Relaxed structures from a DFT study of a free-standing (10-10) film of 6 cation layers cut from wurtzite (P63mc) AlN; 3×2 cell, bare

They can include metastable forms, forms that only their symmetry keeps from distorting, and reference structures, such as a clean host or a free molecule. Many lattices were held, and may come from another functional. Learned potentials proposed many of the starting structures, and made any amorphous part.

A film (72 Al and 72 N atoms), relaxed in r2SCAN+rVV10:
144
Lattice="9.3051 0 0 0 9.939 0 0 0 28.2" pbc="T T F"
N 0.001 1.857 6.985
N 3.103 1.857 6.985
N 6.204 1.857 6.985
N 0.001 6.826 6.984
N 3.103 6.826 6.985
N 6.204 6.826 6.985
Al 0.001 0.108 7.189
Al 3.103 0.108 7.19
Al 6.205 0.108 7.19
Al 0.001 5.077 7.189
Al 3.103 5.077 7.19
Al 6.205 5.077 7.19
Al 1.552 2.439 7.752
Al 4.654 2.439 7.752
Al 7.755 2.439 7.752
N 1.552 4.336 7.829
N 4.654 4.336 7.829
N 7.755 4.336 7.829
Al 1.552 7.408 7.752
Al 4.654 7.408 7.752
Al 7.755 7.408 7.752
N 1.552 9.306 7.829
N 4.654 9.306 7.829
N 7.755 9.306 7.829
N 1.552 1.879 9.626
N 4.654 1.879 9.626
N 7.755 1.879 9.626
N 1.552 6.848 9.626
N 4.653 6.848 9.626
N 7.755 6.848 9.626
Al 1.552 4.963 9.664
Al 4.654 4.964 9.663
Al 7.755 4.963 9.664
Al 1.552 9.933 9.664
Al 4.653 9.933 9.663
Al 7.755 9.933 9.664
Al 0.001 2.456 10.506
Al 3.103 2.456 10.505
Al 6.204 2.456 10.505
N 0.001 4.359 10.521
N 3.103 4.359 10.521
N 6.204 4.359 10.521
Al 0.001 7.425 10.505
Al 3.103 7.425 10.505
Al 6.204 7.425 10.505
N 0.001 9.328 10.521
N 3.103 9.328 10.521
N 6.204 9.328 10.521
N 0.001 1.877 12.31
N 3.103 1.877 12.31
N 6.204 1.877 12.31
Al 0.001 4.952 12.317
Al 3.102 4.952 12.317
Al 6.204 4.952 12.317
N 0.001 6.846 12.31
N 3.102 6.846 12.31
N 6.204 6.846 12.31
Al 0.001 9.922 12.317
Al 3.103 9.921 12.317
Al 6.204 9.921 12.317
Al 1.552 2.463 13.201
Al 4.653 2.464 13.201
Al 7.755 2.463 13.201
N 1.551 4.361 13.205
N 4.653 4.361 13.206
N 7.755 4.361 13.205
Al 1.552 7.433 13.201
Al 4.653 7.433 13.201
Al 7.755 7.433 13.201
N 1.552 9.33 13.205
N 4.653 9.33 13.206
N 7.755 9.33 13.205
N 1.551 1.876 14.995
N 4.653 1.876 14.995
N 7.755 1.876 14.995
Al 1.552 4.948 14.999
Al 4.653 4.949 14.999
Al 7.755 4.948 14.999
N 1.551 6.846 14.995
N 4.653 6.846 14.995
N 7.755 6.846 14.995
Al 1.552 9.918 14.999
Al 4.653 9.918 14.999
Al 7.755 9.918 14.999
Al 0.001 2.468 15.883
Al 3.102 2.467 15.883
Al 6.204 2.467 15.883
N 0.001 4.362 15.891
N 3.103 4.362 15.89
N 6.204 4.362 15.89
Al 0.001 7.437 15.883
Al 3.102 7.437 15.883
Al 6.204 7.437 15.883
N 0.001 9.331 15.891
N 3.103 9.331 15.89
N 6.204 9.331 15.89
N 0.001 1.874 17.679
N 3.103 1.874 17.679
N 6.204 1.874 17.679
Al 0.001 4.941 17.694
Al 3.103 4.941 17.695
Al 6.204 4.941 17.695
N 0.001 6.844 17.679
N 3.103 6.844 17.679
N 6.204 6.844 17.679
Al 0.001 9.911 17.694
Al 3.103 9.91 17.695
Al 6.204 9.91 17.695
Al 1.552 2.479 18.536
Al 4.653 2.479 18.537
Al 7.755 2.479 18.536
Al 1.552 7.449 18.536
Al 4.653 7.449 18.537
Al 7.755 7.449 18.536
N 1.552 4.364 18.574
N 4.653 4.364 18.574
N 7.755 4.364 18.574
N 1.552 9.334 18.574
N 4.653 9.334 18.574
N 7.755 9.334 18.574
N 1.552 1.852 20.371
N 4.653 1.852 20.371
N 7.755 1.852 20.371
Al 1.552 4.924 20.448
Al 4.654 4.924 20.448
Al 7.755 4.924 20.448
N 1.552 6.821 20.371
N 4.653 6.821 20.371
N 7.755 6.821 20.371
Al 1.552 9.893 20.448
Al 4.654 9.894 20.448
Al 7.755 9.893 20.448
Al 0.001 2.593 21.011
Al 3.102 2.593 21.01
Al 6.205 2.593 21.01
Al 0.001 7.562 21.011
Al 3.102 7.563 21.01
Al 6.205 7.563 21.01
N 0.001 4.342 21.216
N 3.103 4.342 21.215
N 6.204 4.342 21.215
N 0.001 9.312 21.215
N 3.103 9.312 21.215
N 6.204 9.312 21.215
